Relaxed point defects in NaLi2MnO4 (Pmn21)

Each is one defect in a periodic cell, named by the atoms that it adds and removes. Nearby atoms may have rearranged, and its site needn't be the most stable one. Unless it was free, the lattice is the bulk crystal's, which may come from another functional.

One O vacancy (Li16Mn8Na8O31, net moment 18 μB), relaxed in r2SCAN+U:
63
Lattice="0 0 9.9904 -7.0075 -5.1677 -4.9952 7.0075 -5.1677 4.9952" pbc="T T T"
O -3.54 -3.982 -1.851
Li -1.987 -6.883 -0.249
Mn -3.532 -4.194 -0.174
Li -1.77 -1.67 -0.103
O -3.539 -5.872 0.132
O -2.056 -8.638 0.448
O -2.14 -3.491 0.459
O 0 -1.299 0.667
Li -1.708 -8.652 2.372
Li 1.708 -8.652 2.372
Li -1.718 -3.564 2.371
Li 1.718 -3.564 2.372
Mn 0 -1.031 2.35
Na -3.515 -6.221 2.451
O 0 -4.449 2.507
O 0 -9.686 2.61
O -1.469 -6.876 2.973
O 1.469 -6.876 2.973
O -1.39 -1.73 2.997
O 1.39 -1.73 2.998
O -3.516 -3.949 3.165
O 3.516 -3.949 3.165
Mn 0 -6.042 3.259
Mn -3.536 -4.186 4.841
Mn 3.536 -4.186 4.841
Li -1.864 -6.859 4.894
Li 1.865 -6.859 4.894
Li -1.783 -1.639 4.892
Li 1.783 -1.639 4.892
Na 0 -9.28 4.95
O -3.551 -5.857 5.147
O 3.552 -5.857 5.147
Na 0 -3.773 5.07
O 0 -6.268 5.251
O -2.101 -8.661 5.496
O 2.101 -8.661 5.496
O -2.18 -3.448 5.509
O 2.18 -3.448 5.509
O 0 -1.26 5.645
Mn 0 -6.096 7.204
Mn 0 -1.004 7.329
Li -1.716 -8.647 7.407
Li 1.716 -8.647 7.407
Na -3.52 -6.252 7.444
Na 3.52 -6.252 7.445
Li -1.755 -3.539 7.422
Li 1.755 -3.539 7.422
O 0 -9.661 7.606
O 0 -4.404 7.605
O -1.386 -6.819 7.967
O 1.386 -6.819 7.968
O -1.389 -1.697 7.984
O 1.389 -1.697 7.984
O 3.54 -3.982 8.14
Li 1.987 -6.883 9.742
Mn 3.532 -4.194 9.816
Na 0 -9.422 9.939
Li 1.77 -1.67 9.887
Na 0 -3.94 9.969
O 3.539 -5.872 10.122
O 2.056 -8.638 10.438
O 2.14 -3.49 10.45
Na 3.515 -6.221 12.442

One Mn vacancy (Li16Mn7Na8O32, net moment 13 μB), relaxed in r2SCAN+U:
63
Lattice="0 0 9.9904 -7.0075 -5.1677 -4.9952 7.0075 -5.1677 4.9952" pbc="T T T"
Na -3.442 -6.234 -2.441
O -3.578 -3.905 -1.798
Mn -3.577 -4.14 -0.118
Li -1.798 -1.662 -0.055
O -3.643 -5.806 0.214
O -2.071 -8.757 0.509
O -2.154 -3.5 0.535
Li -1.992 -6.833 0.649
O 0.005 -1.294 0.696
O 0.331 -5.93 2.166
Li -1.721 -8.701 2.429
Li 1.62 -8.568 2.442
Li -1.707 -3.721 2.433
Li 1.851 -3.583 2.384
Mn 0.03 -1.063 2.385
Na 3.517 -6.235 2.521
O -1.693 -6.837 2.635
Na -3.71 -6.032 2.572
O 0.182 -4.572 2.598
O 0 -9.725 2.701
O 1.313 -6.611 2.924
O -1.317 -1.851 3.025
O 1.441 -1.764 2.982
O 3.574 -3.969 3.165
O -3.554 -3.837 3.24
Li -1.702 -6.796 4.597
Mn 3.529 -4.225 4.841
Li 1.643 -6.717 4.882
Mn -3.544 -4.139 4.915
Li -1.722 -1.7 4.922
Li 1.752 -1.707 4.904
Na 0.007 -9.334 5.046
Na 0.009 -4.145 4.957
O 3.476 -5.906 5.108
O -3.557 -5.815 5.145
O -2.074 -8.573 5.447
O 2.072 -8.532 5.514
O -2.125 -3.488 5.545
O 2.146 -3.505 5.494
O 0.015 -1.269 5.701
O -0.069 -6.369 5.757
Li -1.697 -8.625 7.428
Li 1.69 -8.587 7.433
Na 3.558 -6.373 7.439
Mn -0.029 -6.118 7.439
Li 1.781 -3.568 7.42
Li -1.766 -3.522 7.45
Mn -0.007 -1.027 7.38
O 0.028 -9.677 7.646
O -0.022 -4.439 7.717
O -1.4 -1.708 8.035
O 1.394 -6.784 8.09
O 1.346 -1.766 8.061
O -1.337 -6.832 8.205
O 3.537 -4.084 8.155
Mn 3.578 -4.203 9.837
Li 1.998 -6.794 9.893
Na 0.016 -9.391 9.971
Na 0.008 -3.836 9.993
Li 1.797 -1.686 9.96
O 3.629 -5.87 10.209
O 2.07 -8.572 10.548
O 2.167 -3.522 10.464
